Relaxed structures from a DFT study of interstitial H at the coincidence interface of B20 CoSi(001) with Ta-terminated WC-type TaN(0001)

They can include metastable forms and reference structures, such as a clean host or a free molecule. Learned potentials proposed many of the starting structures, and made any amorphous part.

A slab (Co80HN63Si80Ta84, net moment 0.2 μB), relaxed in r2SCAN with the first 74 atoms held:
308
Lattice="8.7644 0 0 -4.3822 17.5288 0 0 0 33.45" pbc="T T F"
N 7.292 2.448 13.733
N 1.429 2.474 13.706
N 4.379 2.505 13.719
N -0.018 4.941 13.67
N 2.913 4.954 13.697
N 5.825 4.983 13.695
N -1.473 7.415 13.727
N 1.437 7.44 13.696
N 0.001 9.927 13.716
N 5.828 0.007 13.765
N 4.38 7.473 13.751
N 2.921 9.933 13.775
N 5.842 9.959 13.778
N -1.463 12.439 13.833
N 1.44 12.474 13.785
N 0.008 15.025 13.794
N -1.473 17.503 13.765
N 4.363 17.49 13.776
N 4.381 12.469 13.867
N -2.93 14.991 13.857
N 2.909 14.967 13.851
Ta 2.89 1.722 15.095
Ta 7.297 4.138 15.067
Ta 2.886 6.648 15.109
Ta -1.422 9.074 15.103
Ta 0.023 1.628 15.238
Ta 1.437 4.118 15.25
Ta 4.364 4.226 15.189
Ta 0.008 6.552 15.202
Ta 2.894 11.606 15.223
Ta -1.439 14.159 15.224
Ta -0.01 16.723 15.237
Ta 2.881 16.682 15.194
Ta 5.803 1.726 15.277
Ta 5.821 6.644 15.283
Ta 1.441 9.048 15.258
Ta 4.381 9.159 15.267
Ta 0.008 11.543 15.253
Ta 1.414 14.095 15.29
Ta 5.857 11.592 15.386
Ta 4.412 14.145 15.418
Ta -2.922 16.674 15.365
Co 3.571 2.941 17.19
Co 7.95 3.071 17.195
Co 3.635 7.631 17.232
Co -0.873 7.708 17.216
Si 7.155 0.812 17.318
Si 2.756 5.24 17.264
Si 7.116 5.425 17.272
Si 2.671 0.666 17.35
Si 2.774 9.882 17.358
Si -1.777 9.964 17.398
Co 3.743 12.031 17.443
Co -0.918 12.128 17.419
Co -0.904 16.055 17.429
Co 3.705 16.214 17.409
Si 2.769 14.113 17.507
Si 1.381 12.011 17.594
Si -1.949 14.087 17.613
Si 1.373 16.198 17.593
Si 1.377 7.549 17.685
Si 1.378 2.992 17.815
Si 5.741 3.105 17.772
Co 0.522 5.383 17.993
Co 4.878 5.384 18.036
Si 5.742 7.591 17.963
Co 0.504 9.844 18.002
Co 4.888 0.867 18.053
Co 0.491 0.895 18.177
Co 0.541 14.1 18.211
Si -3.023 16.18 18.212
Co 4.858 9.792 18.264
Si 5.747 11.91 18.281
Co 4.791 14.097 18.467
Ta -0.011 1.605 6.521
Ta 2.911 1.606 6.519
Ta 5.832 1.606 6.52
Ta 1.45 4.12 6.5
Ta 4.372 4.12 6.501
Ta 7.293 4.12 6.5
Ta -0.01 6.638 6.503
Ta 2.912 6.638 6.505
Ta 5.832 6.639 6.506
Ta 1.452 9.15 6.526
Ta -1.471 9.15 6.527
Ta 4.373 9.15 6.531
Ta -0.01 16.633 6.549
Ta 5.833 11.65 6.559
Ta -0.009 11.65 6.553
Ta 2.914 11.65 6.557
Ta -1.471 14.141 6.567
Ta 1.452 14.141 6.565
Ta 4.373 14.141 6.571
Ta -2.932 16.632 6.553
Ta 2.912 16.632 6.551
N 1.449 2.449 7.983
N 4.372 2.449 7.983
N 7.293 2.448 7.983
N -0.011 4.961 7.968
N 2.911 4.962 7.969
N 5.832 4.963 7.97
N -1.471 7.473 7.981
N 1.451 7.473 7.98
N 4.373 7.474 7.984
N -0.009 9.979 8.008
N 2.914 9.98 8.012
N 5.833 9.98 8.014
N -1.471 12.477 8.037
N 1.453 12.477 8.035
N 4.374 12.478 8.041
N -2.932 14.971 8.042
N -0.01 14.971 8.037
N 2.914 14.971 8.04
N -1.472 17.47 8.013
N 1.451 17.47 8.013
N 4.372 17.469 8.015
Ta -0.011 1.618 9.41
Ta 2.91 1.619 9.406
Ta 5.832 1.619 9.409
Ta 1.45 4.126 9.386
Ta 4.371 4.127 9.386
Ta 7.293 4.126 9.384
Ta -0.01 6.635 9.389
Ta 2.912 6.636 9.391
Ta 5.832 6.636 9.394
Ta -1.47 9.142 9.415
Ta 1.452 9.142 9.416
Ta 4.373 9.143 9.423
Ta -0.009 11.644 9.446
Ta -2.932 16.642 9.449
Ta -0.01 16.644 9.441
Ta 2.912 16.643 9.445
Ta 2.914 11.645 9.453
Ta 5.834 11.645 9.458
Ta -1.471 14.144 9.464
Ta 1.452 14.144 9.46
Ta 4.374 14.143 9.473
N 7.291 2.449 10.849
N 1.445 2.458 10.848
N 4.374 2.459 10.848
N -0.008 4.959 10.83
N 2.909 4.96 10.833
N 5.829 4.967 10.833
N -1.474 7.462 10.847
N 1.449 7.468 10.844
N 4.375 7.471 10.854
N -0.005 9.97 10.874
N 2.915 9.971 10.885
N 5.831 9.977 10.888
N -1.473 12.474 10.918
N 1.454 12.477 10.909
N 4.378 12.478 10.93
N -2.933 14.976 10.931
N -0.009 14.978 10.913
N 2.916 14.972 10.923
N -1.475 17.475 10.885
N 1.45 17.483 10.885
N 4.374 17.475 10.892
Ta -0.015 1.62 12.31
Ta 2.909 1.627 12.287
Ta 5.83 1.63 12.315
Ta 1.448 4.129 12.283
Ta 4.371 4.137 12.278
Ta 7.288 4.126 12.259
Ta -0.012 6.624 12.279
Ta 2.912 6.63 12.274
Ta 5.829 6.634 12.3
Ta -1.472 9.127 12.297
Ta 1.456 9.131 12.315
Ta 4.377 9.137 12.333
Ta -0.007 11.636 12.345
Ta 2.91 16.648 12.345
Ta -0.01 16.66 12.341
Ta 2.917 11.637 12.357
Ta 5.835 11.64 12.387
Ta -1.467 14.144 12.375
Ta 1.453 14.145 12.37
Ta 4.375 14.142 12.411
Ta -2.934 16.648 12.371
Co 2.654 4.357 19.347
Co 7.027 4.378 19.321
Si 3.552 2.198 19.438
Si 7.911 2.225 19.433
Si 3.536 6.639 19.416
Si -0.829 6.655 19.397
Co -1.706 8.827 19.431
Co 2.614 8.78 19.385
Co 2.621 17.489 19.429
Si -0.796 11.049 19.535
Co -1.684 17.502 19.517
Si 3.515 11.031 19.581
Co 2.609 13.117 19.561
Si -0.811 15.351 19.625
Si 3.489 15.407 19.643
Co -1.705 13.161 19.665
Si 0.514 4.416 20.172
Si 4.902 4.428 20.192
Si 0.512 8.825 20.213
Si 0.512 0.045 20.338
Si 4.908 0.025 20.291
Co 1.411 2.175 20.325
Co 5.783 2.164 20.297
Co 1.395 6.552 20.293
Co 5.794 6.571 20.284
Si 4.909 8.81 20.309
Co 1.398 10.924 20.439
Si 0.523 13.184 20.38
Co 5.798 10.948 20.452
Si 4.899 13.186 20.496
Co -2.972 15.338 20.51
Co 1.392 15.306 20.483
Co 3.605 3.118 21.579
Co 7.963 3.118 21.563
Si 2.714 5.241 21.618
Si 7.092 5.245 21.61
Co -0.768 7.484 21.577
Co 3.587 7.477 21.586
Si 2.714 0.881 21.704
Si 7.08 0.88 21.692
Si -1.643 9.621 21.699
Si 2.717 9.601 21.711
Co -0.765 11.855 21.727
Co 3.568 11.852 21.73
Co -0.771 16.272 21.732
Co 3.571 16.283 21.722
Si -1.658 14.021 21.825
Si 2.707 14.009 21.803
Si 1.336 3.065 22.449
Si 5.727 3.064 22.453
Co 0.467 5.299 22.486
Co 4.849 5.294 22.502
Si 1.354 7.426 22.463
Si 5.728 7.418 22.46
Co 0.463 0.926 22.568
Co 4.854 0.927 22.569
Co 0.473 9.67 22.579
Co 4.859 9.664 22.59
Si 1.349 11.805 22.591
Si 5.735 11.804 22.596
Si -3.055 16.219 22.586
Si 1.341 16.217 22.582
Co 0.48 14.06 22.671
Co 4.846 14.053 22.669
Co 2.651 4.369 23.777
Co 7.039 4.375 23.777
Co -1.732 8.722 23.803
Co 2.649 8.729 23.833
Co 2.656 0.002 23.866
Co 7.037 0.006 23.875
Si 3.545 2.25 23.884
Si 7.925 2.25 23.884
Si -0.831 6.599 23.867
Si 3.548 6.605 23.877
Co -1.723 13.122 23.929
Co 2.646 13.127 23.927
Si -0.828 10.966 23.97
Si 3.544 10.966 23.971
Si -0.842 15.383 23.983
Si 3.543 15.386 23.982
Si 0.52 0.07 24.749
Co 1.411 2.219 24.71
Co 5.795 2.218 24.712
Si 0.53 4.443 24.679
Si 4.914 4.434 24.679
Co 1.415 6.576 24.698
Co 5.792 6.576 24.696
Si 0.533 8.804 24.735
Si 4.924 8.795 24.739
Si 4.908 0.072 24.75
Co 1.407 10.946 24.789
Co 5.815 10.925 24.778
Si 0.53 13.186 24.807
Si 4.913 13.18 24.799
Co 1.416 15.348 24.799
Co -2.975 15.36 24.798
Co 3.549 3.153 25.978
Co 7.936 3.16 25.979
Co -0.837 7.493 25.965
Co 3.547 7.508 25.999
Co -0.841 11.881 26.071
Co 3.555 11.875 26.073
Co -0.83 16.305 26.059
Co 3.545 16.302 26.065
Si 2.676 5.288 26.248
Si 2.676 0.933 26.286
Si 7.058 0.932 26.286
Si 7.059 5.289 26.255
Si 2.683 9.639 26.31
Si -1.695 14.048 26.324
Si 2.679 14.037 26.344
Si -1.677 9.637 26.403
Co 4.869 5.337 26.815
Co 0.492 5.361 26.826
Co 0.488 0.991 26.858
Co 4.872 0.989 26.86
Si 1.311 3.159 26.869
Si 5.693 3.152 26.871
Si 1.289 7.535 26.886
Si 5.703 7.485 26.887
Co 0.507 9.73 26.887
Co 4.883 9.684 26.889
Si 5.688 11.867 26.948
Co 0.493 14.103 26.919
Co 4.878 14.109 26.915
Si -3.072 16.307 26.934
Si 1.308 16.301 26.945
Si 1.312 11.867 26.958
H 0.229 9.431 28.308

A slab (Co80HN63Si80Ta84, net moment 0.6 μB), relaxed in r2SCAN with the first 74 atoms held:
308
Lattice="8.7644 0 0 -4.3822 17.5288 0 0 0 33.45" pbc="T T F"
N 7.292 2.448 13.733
N 1.429 2.474 13.706
N 4.379 2.505 13.719
N -0.018 4.941 13.67
N 2.913 4.954 13.697
N 5.825 4.983 13.695
N -1.473 7.415 13.727
N 1.437 7.44 13.696
N 0.001 9.927 13.716
N 5.828 0.007 13.765
N 4.38 7.473 13.751
N 2.921 9.933 13.775
N 5.842 9.959 13.778
N -1.463 12.439 13.833
N 1.44 12.474 13.785
N 0.008 15.025 13.794
N -1.473 17.503 13.765
N 4.363 17.49 13.776
N 4.381 12.469 13.867
N -2.93 14.991 13.857
N 2.909 14.967 13.851
Ta 2.89 1.722 15.095
Ta 7.297 4.138 15.067
Ta 2.886 6.648 15.109
Ta -1.422 9.074 15.103
Ta 0.023 1.628 15.238
Ta 1.437 4.118 15.25
Ta 4.364 4.226 15.189
Ta 0.008 6.552 15.202
Ta 2.894 11.606 15.223
Ta -1.439 14.159 15.224
Ta -0.01 16.723 15.237
Ta 2.881 16.682 15.194
Ta 5.803 1.726 15.277
Ta 5.821 6.644 15.283
Ta 1.441 9.048 15.258
Ta 4.381 9.159 15.267
Ta 0.008 11.543 15.253
Ta 1.414 14.095 15.29
Ta 5.857 11.592 15.386
Ta 4.412 14.145 15.418
Ta -2.922 16.674 15.365
Co 3.571 2.941 17.19
Co 7.95 3.071 17.195
Co 3.635 7.631 17.232
Co -0.873 7.708 17.216
Si 7.155 0.812 17.318
Si 2.756 5.24 17.264
Si 7.116 5.425 17.272
Si 2.671 0.666 17.35
Si 2.774 9.882 17.358
Si -1.777 9.964 17.398
Co 3.743 12.031 17.443
Co -0.918 12.128 17.419
Co -0.904 16.055 17.429
Co 3.705 16.214 17.409
Si 2.769 14.113 17.507
Si 1.381 12.011 17.594
Si -1.949 14.087 17.613
Si 1.373 16.198 17.593
Si 1.377 7.549 17.685
Si 1.378 2.992 17.815
Si 5.741 3.105 17.772
Co 0.522 5.383 17.993
Co 4.878 5.384 18.036
Si 5.742 7.591 17.963
Co 0.504 9.844 18.002
Co 4.888 0.867 18.053
Co 0.491 0.895 18.177
Co 0.541 14.1 18.211
Si -3.023 16.18 18.212
Co 4.858 9.792 18.264
Si 5.747 11.91 18.281
Co 4.791 14.097 18.467
Ta -0.011 1.605 6.521
Ta 2.911 1.606 6.519
Ta 5.832 1.606 6.52
Ta 1.45 4.12 6.5
Ta 4.372 4.12 6.501
Ta 7.293 4.12 6.5
Ta -0.01 6.638 6.503
Ta 2.912 6.639 6.505
Ta 5.832 6.639 6.506
Ta 1.452 9.15 6.526
Ta -1.471 9.15 6.527
Ta 4.373 9.15 6.531
Ta -0.01 16.633 6.549
Ta 5.833 11.65 6.559
Ta -0.009 11.65 6.553
Ta 2.914 11.65 6.557
Ta -1.471 14.141 6.567
Ta 1.452 14.142 6.565
Ta 4.373 14.141 6.571
Ta -2.932 16.632 6.553
Ta 2.912 16.632 6.551
N 1.449 2.449 7.983
N 4.372 2.449 7.983
N 7.293 2.448 7.983
N -0.011 4.961 7.968
N 2.911 4.962 7.969
N 5.832 4.963 7.97
N -1.471 7.473 7.981
N 1.451 7.473 7.98
N 4.373 7.474 7.984
N -0.009 9.979 8.008
N 2.914 9.98 8.012
N 5.833 9.98 8.014
N -1.471 12.477 8.037
N 1.453 12.477 8.035
N 4.374 12.478 8.041
N -2.932 14.971 8.042
N -0.01 14.971 8.037
N 2.914 14.971 8.04
N -1.472 17.47 8.013
N 1.451 17.47 8.013
N 4.372 17.469 8.015
Ta -0.011 1.618 9.41
Ta 2.91 1.619 9.406
Ta 5.832 1.619 9.409
Ta 1.45 4.126 9.386
Ta 4.371 4.127 9.386
Ta 7.293 4.126 9.384
Ta -0.01 6.635 9.389
Ta 2.912 6.636 9.391
Ta 5.832 6.636 9.394
Ta -1.47 9.142 9.415
Ta 1.452 9.142 9.416
Ta 4.373 9.143 9.423
Ta -0.009 11.644 9.446
Ta -2.932 16.642 9.449
Ta -0.01 16.644 9.441
Ta 2.912 16.643 9.445
Ta 2.914 11.645 9.453
Ta 5.834 11.645 9.458
Ta -1.471 14.144 9.464
Ta 1.452 14.144 9.46
Ta 4.374 14.143 9.473
N 7.291 2.449 10.849
N 1.445 2.458 10.848
N 4.374 2.459 10.848
N -0.008 4.959 10.83
N 2.909 4.96 10.833
N 5.829 4.967 10.833
N -1.474 7.462 10.847
N 1.449 7.468 10.844
N 4.375 7.471 10.854
N -0.005 9.97 10.874
N 2.915 9.971 10.885
N 5.831 9.977 10.888
N -1.473 12.474 10.918
N 1.454 12.477 10.909
N 4.378 12.478 10.93
N -2.933 14.976 10.931
N -0.009 14.978 10.913
N 2.916 14.972 10.923
N -1.475 17.476 10.885
N 1.45 17.483 10.885
N 4.374 17.475 10.892
Ta -0.015 1.62 12.31
Ta 2.909 1.627 12.287
Ta 5.83 1.631 12.315
Ta 1.448 4.129 12.283
Ta 4.371 4.137 12.278
Ta 7.288 4.126 12.259
Ta -0.012 6.624 12.279
Ta 2.912 6.63 12.274
Ta 5.829 6.634 12.3
Ta -1.472 9.128 12.297
Ta 1.456 9.131 12.315
Ta 4.377 9.137 12.333
Ta -0.007 11.636 12.345
Ta 2.91 16.648 12.345
Ta -0.01 16.66 12.341
Ta 2.917 11.637 12.357
Ta 5.835 11.64 12.387
Ta -1.467 14.144 12.375
Ta 1.453 14.145 12.37
Ta 4.375 14.142 12.411
Ta -2.934 16.648 12.371
Co 2.654 4.357 19.347
Co 7.028 4.38 19.321
Si 3.553 2.198 19.438
Si 7.911 2.226 19.433
Si 3.535 6.639 19.416
Si -0.827 6.657 19.399
Co -1.703 8.826 19.434
Co 2.613 8.778 19.385
Co 2.62 17.487 19.428
Si -0.799 11.05 19.538
Co -1.684 17.503 19.516
Si 3.517 11.028 19.581
Co 2.609 13.116 19.561
Si -0.812 15.351 19.624
Si 3.489 15.406 19.643
Co -1.705 13.165 19.66
Si 0.514 4.417 20.172
Si 4.902 4.426 20.192
Si 0.513 8.826 20.216
Si 0.512 0.044 20.337
Si 4.908 0.026 20.29
Co 1.409 2.175 20.323
Co 5.785 2.166 20.293
Co 1.396 6.553 20.297
Co 5.795 6.572 20.283
Si 4.909 8.812 20.309
Co 1.401 10.927 20.434
Si 0.521 13.18 20.377
Co 5.795 10.948 20.455
Si 4.9 13.184 20.494
Co -2.974 15.337 20.509
Co 1.391 15.304 20.483
Co 3.6 3.115 21.576
Co 7.961 3.119 21.562
Si 2.715 5.24 21.618
Si 7.093 5.247 21.609
Co -0.771 7.485 21.582
Co 3.586 7.479 21.587
Si 2.714 0.881 21.702
Si 7.079 0.88 21.689
Si -1.643 9.625 21.703
Si 2.711 9.599 21.714
Co -0.767 11.862 21.736
Co 3.564 11.851 21.729
Co -0.771 16.272 21.731
Co 3.569 16.282 21.72
Si -1.658 14.021 21.821
Si 2.707 14.009 21.801
Si 1.336 3.063 22.445
Si 5.723 3.064 22.448
Co 0.468 5.301 22.488
Co 4.853 5.297 22.498
Si 1.356 7.432 22.466
Si 5.731 7.421 22.46
Co 0.462 0.927 22.565
Co 4.854 0.926 22.568
Co 0.475 9.659 22.579
Co 4.855 9.662 22.59
Si 1.347 11.803 22.584
Si 5.735 11.805 22.589
Si -3.055 16.219 22.583
Si 1.341 16.218 22.579
Co 0.479 14.059 22.671
Co 4.845 14.052 22.666
Co 2.646 4.365 23.779
Co 7.031 4.376 23.777
Co -1.73 8.724 23.812
Co 2.654 0.004 23.864
Co 7.035 0.007 23.874
Si 3.539 2.245 23.878
Si 7.918 2.248 23.882
Si -0.832 6.596 23.868
Si 3.552 6.601 23.873
Co 2.663 8.729 23.854
Co -1.724 13.125 23.927
Co 2.646 13.125 23.925
Si -0.825 10.973 23.96
Si 3.546 10.965 23.971
Si -0.843 15.385 23.98
Si 3.542 15.386 23.979
Si 0.518 0.067 24.745
Si 4.905 0.074 24.747
Co 1.403 2.217 24.712
Co 5.79 2.221 24.713
Si 0.512 4.432 24.664
Si 4.912 4.439 24.673
Co 1.421 6.57 24.701
Co 5.788 6.575 24.7
Si 0.544 8.799 24.724
Si 4.914 8.79 24.732
Co 5.808 10.929 24.77
Co 1.412 10.952 24.791
Si 0.532 13.19 24.806
Si 4.911 13.183 24.796
Co -2.975 15.36 24.796
Co 1.415 15.351 24.795
Co 3.558 3.152 25.974
Co 7.92 3.161 25.983
Co -0.822 7.506 25.97
Co 3.55 7.488 26.027
Co -0.828 11.881 26.066
Co 3.558 11.878 26.069
Co -0.831 16.306 26.056
Co 3.545 16.3 26.062
Si 2.63 5.211 26.195
Si 2.671 0.928 26.284
Si 7.054 0.924 26.277
Si 7.034 5.289 26.271
Si 2.685 9.638 26.311
Si -1.692 9.652 26.315
Si -1.696 14.048 26.329
Si 2.681 14.041 26.339
Co 0.477 5.334 26.803
Co 4.821 5.37 26.837
Co 0.483 0.981 26.858
Co 4.868 0.99 26.857
Si 1.293 3.138 26.878
Si 5.695 3.154 26.87
Si 1.289 7.488 26.884
Si 5.766 7.508 26.861
Co 0.495 9.701 26.874
Co 4.888 9.676 26.89
Si 1.322 11.891 26.949
Si 5.696 11.868 26.945
Co 0.492 14.112 26.917
Co 4.879 14.107 26.913
Si -3.073 16.302 26.934
Si 1.307 16.304 26.943
H 3.759 6.478 27.372

A slab (Co80HN63Si80Ta84, net moment 0.4 μB), relaxed in r2SCAN with the first 74 atoms held:
308
Lattice="8.7644 0 0 -4.3822 17.5288 0 0 0 33.45" pbc="T T F"
N 7.292 2.448 13.733
N 1.429 2.474 13.706
N 4.379 2.505 13.719
N -0.018 4.941 13.67
N 2.913 4.954 13.697
N 5.825 4.983 13.695
N -1.473 7.415 13.727
N 1.437 7.44 13.696
N 0.001 9.927 13.716
N 5.828 0.007 13.765
N 4.38 7.473 13.751
N 2.921 9.933 13.775
N 5.842 9.959 13.778
N -1.463 12.439 13.833
N 1.44 12.474 13.785
N 0.008 15.025 13.794
N -1.473 17.503 13.765
N 4.363 17.49 13.776
N 4.381 12.469 13.867
N -2.93 14.991 13.857
N 2.909 14.967 13.851
Ta 2.89 1.722 15.095
Ta 7.297 4.138 15.067
Ta 2.886 6.648 15.109
Ta -1.422 9.074 15.103
Ta 0.023 1.628 15.238
Ta 1.437 4.118 15.25
Ta 4.364 4.226 15.189
Ta 0.008 6.552 15.202
Ta 2.894 11.606 15.223
Ta -1.439 14.159 15.224
Ta -0.01 16.723 15.237
Ta 2.881 16.682 15.194
Ta 5.803 1.726 15.277
Ta 5.821 6.644 15.283
Ta 1.441 9.048 15.258
Ta 4.381 9.159 15.267
Ta 0.008 11.543 15.253
Ta 1.414 14.095 15.29
Ta 5.857 11.592 15.386
Ta 4.412 14.145 15.418
Ta -2.922 16.674 15.365
Co 3.571 2.941 17.19
Co 7.95 3.071 17.195
Co 3.635 7.631 17.232
Co -0.873 7.708 17.216
Si 7.155 0.812 17.318
Si 2.756 5.24 17.264
Si 7.116 5.425 17.272
Si 2.671 0.666 17.35
Si 2.774 9.882 17.358
Si -1.777 9.964 17.398
Co 3.743 12.031 17.443
Co -0.918 12.128 17.419
Co -0.904 16.055 17.429
Co 3.705 16.214 17.409
Si 2.769 14.113 17.507
Si 1.381 12.011 17.594
Si -1.949 14.087 17.613
Si 1.373 16.198 17.593
Si 1.377 7.549 17.685
Si 1.378 2.992 17.815
Si 5.741 3.105 17.772
Co 0.522 5.383 17.993
Co 4.878 5.384 18.036
Si 5.742 7.591 17.963
Co 0.504 9.844 18.002
Co 4.888 0.867 18.053
Co 0.491 0.895 18.177
Co 0.541 14.1 18.211
Si -3.023 16.18 18.212
Co 4.858 9.792 18.264
Si 5.747 11.91 18.281
Co 4.791 14.097 18.467
Ta -0.011 1.605 6.521
Ta 2.911 1.606 6.519
Ta 5.832 1.606 6.52
Ta 1.45 4.12 6.5
Ta 4.372 4.12 6.501
Ta 7.293 4.12 6.5
Ta -0.01 6.638 6.503
Ta 2.912 6.639 6.505
Ta 5.832 6.639 6.506
Ta 1.452 9.15 6.526
Ta -1.471 9.15 6.527
Ta 4.373 9.15 6.531
Ta -0.01 16.633 6.549
Ta -0.009 11.65 6.553
Ta 2.914 11.65 6.557
Ta 5.833 11.65 6.559
Ta -1.471 14.141 6.567
Ta 1.452 14.141 6.565
Ta 4.373 14.141 6.571
Ta -2.932 16.632 6.553
Ta 2.912 16.632 6.551
N 1.449 2.449 7.983
N 4.372 2.449 7.983
N 7.293 2.448 7.983
N -0.011 4.961 7.968
N 2.911 4.962 7.969
N 5.832 4.963 7.97
N -1.471 7.473 7.981
N 1.451 7.473 7.98
N 4.373 7.474 7.984
N -0.009 9.979 8.008
N 2.914 9.98 8.012
N 5.833 9.98 8.014
N -1.471 12.477 8.037
N 1.453 12.477 8.035
N 4.374 12.478 8.041
N -2.932 14.971 8.042
N -0.01 14.971 8.037
N 2.914 14.971 8.04
N -1.472 17.47 8.013
N 1.451 17.47 8.013
N 4.372 17.469 8.015
Ta -0.011 1.618 9.41
Ta 2.91 1.619 9.406
Ta 5.832 1.619 9.409
Ta 1.45 4.126 9.386
Ta 4.371 4.127 9.386
Ta 7.293 4.126 9.384
Ta -0.01 6.635 9.389
Ta 2.912 6.636 9.391
Ta 5.832 6.636 9.394
Ta -1.47 9.142 9.415
Ta 1.452 9.142 9.416
Ta 4.373 9.143 9.423
Ta -0.009 11.644 9.446
Ta -2.932 16.642 9.449
Ta -0.01 16.644 9.441
Ta 2.912 16.643 9.445
Ta 2.914 11.645 9.453
Ta 5.834 11.645 9.458
Ta -1.471 14.144 9.464
Ta 1.452 14.144 9.46
Ta 4.374 14.143 9.473
N 7.291 2.449 10.849
N 1.445 2.458 10.848
N 4.374 2.459 10.848
N -0.008 4.959 10.83
N 2.909 4.96 10.833
N 5.829 4.967 10.833
N -1.474 7.462 10.847
N 1.449 7.468 10.844
N 4.375 7.471 10.854
N -0.005 9.97 10.874
N 2.915 9.971 10.885
N 5.831 9.977 10.888
N -1.473 12.474 10.918
N 1.454 12.477 10.909
N 4.378 12.478 10.93
N -2.933 14.976 10.931
N -0.009 14.978 10.913
N 2.916 14.972 10.923
N -1.475 17.476 10.885
N 1.45 17.483 10.885
N 4.374 17.475 10.892
Ta -0.015 1.62 12.31
Ta 2.909 1.627 12.287
Ta 5.83 1.631 12.315
Ta 1.448 4.129 12.283
Ta 4.371 4.137 12.278
Ta 7.288 4.126 12.259
Ta -0.012 6.624 12.279
Ta 2.912 6.63 12.274
Ta 5.829 6.634 12.3
Ta -1.472 9.128 12.297
Ta 1.456 9.131 12.315
Ta 4.377 9.137 12.333
Ta -0.007 11.636 12.345
Ta 2.91 16.648 12.345
Ta -0.01 16.66 12.341
Ta 2.917 11.637 12.357
Ta 5.835 11.64 12.387
Ta -1.467 14.144 12.375
Ta 1.453 14.145 12.37
Ta 4.375 14.142 12.411
Ta -2.934 16.648 12.371
Co 2.655 4.356 19.346
Co 7.029 4.379 19.32
Si 3.554 2.197 19.438
Si 7.911 2.224 19.433
Si 3.536 6.64 19.414
Si -0.826 6.657 19.397
Co -1.704 8.826 19.432
Co 2.614 8.779 19.384
Co 2.621 17.486 19.429
Si -0.798 11.05 19.536
Co -1.684 17.502 19.518
Si 3.516 11.031 19.579
Co 2.607 13.119 19.562
Si -0.813 15.351 19.625
Si 3.489 15.406 19.646
Co -1.706 13.164 19.663
Si 0.516 4.416 20.171
Si 4.903 4.426 20.191
Si 0.513 8.826 20.214
Si 0.511 0.043 20.339
Si 4.909 0.026 20.292
Co 1.41 2.174 20.324
Co 5.786 2.163 20.296
Co 1.398 6.553 20.292
Co 5.795 6.572 20.282
Si 4.909 8.812 20.308
Co 1.4 10.927 20.433
Si 0.52 13.184 20.383
Co 5.796 10.949 20.452
Si 4.9 13.186 20.497
Co -2.973 15.338 20.512
Co 1.39 15.306 20.489
Co 3.603 3.116 21.575
Co 7.965 3.118 21.561
Si 2.717 5.241 21.614
Si 7.096 5.247 21.607
Co -0.77 7.484 21.576
Co 3.587 7.478 21.585
Si 2.715 0.881 21.703
Si 7.079 0.877 21.695
Si -1.644 9.622 21.7
Si 2.714 9.6 21.709
Co -0.77 11.854 21.728
Co 3.565 11.851 21.726
Co -0.767 16.272 21.736
Co 3.567 16.281 21.726
Si -1.658 14.021 21.825
Si 2.706 14.009 21.805
Si 1.339 3.065 22.445
Si 5.727 3.066 22.445
Co 0.47 5.301 22.484
Co 4.854 5.297 22.494
Si 1.355 7.431 22.459
Si 5.733 7.42 22.459
Co 0.463 0.925 22.57
Co 4.855 0.922 22.572
Co 0.474 9.664 22.572
Co 4.858 9.659 22.583
Si 1.345 11.806 22.581
Si 5.735 11.804 22.59
Si -3.057 16.217 22.588
Si 1.343 16.216 22.595
Co 0.479 14.064 22.67
Co 4.842 14.057 22.671
Co 2.654 4.371 23.773
Co 7.042 4.378 23.771
Co -1.724 8.722 23.811
Co 2.655 8.729 23.841
Co 2.653 -0.001 23.863
Co 7.045 0.004 23.893
Si 3.545 2.251 23.877
Si 7.926 2.251 23.88
Si -0.827 6.598 23.868
Si 3.552 6.601 23.868
Co -1.727 13.126 23.93
Co 2.65 13.117 23.923
Si -0.828 10.972 23.958
Si 3.545 10.959 23.962
Si -0.845 15.381 23.989
Si 3.538 15.384 23.995
Co 1.415 2.217 24.704
Co 5.792 2.229 24.693
Si 0.534 4.44 24.668
Si 4.917 4.439 24.671
Co 1.417 6.572 24.693
Co 5.8 6.575 24.697
Si 0.538 8.794 24.719
Si 4.923 8.791 24.727
Si 0.518 0.073 24.753
Si 4.914 0.072 24.752
Co 1.407 10.949 24.787
Co 5.808 10.928 24.77
Si 0.525 13.187 24.799
Si 4.911 13.173 24.791
Co -2.99 15.369 24.809
Co 1.419 15.359 24.826
Co 3.556 3.154 25.972
Co 7.939 3.166 25.97
Co -0.824 7.501 25.982
Co 3.561 7.494 25.988
Co -0.833 11.873 26.067
Co 3.56 11.857 26.061
Co -0.833 16.308 26.051
Co 3.552 16.303 26.142
Si 2.68 5.282 26.246
Si 7.061 5.286 26.25
Si 2.682 0.941 26.294
Si 7.053 0.98 26.269
Si -1.7 9.628 26.308
Si 2.686 9.624 26.294
Si -1.695 14.044 26.332
Si 2.672 13.981 26.289
Co 4.881 0.992 26.842
Co 0.493 5.338 26.812
Co 4.876 5.334 26.816
Co 0.492 1 26.851
Si 1.32 3.156 26.857
Si 5.697 3.15 26.864
Si 1.322 7.485 26.877
Si 5.702 7.484 26.886
Co 0.494 9.688 26.869
Co 4.88 9.681 26.882
Si 1.313 11.875 26.948
Si 5.693 11.866 26.944
Co 0.491 14.089 26.906
Co 4.875 14.105 26.896
Si -3.032 16.322 26.935
Si 1.284 16.301 26.99
H 2.925 16.238 27.577
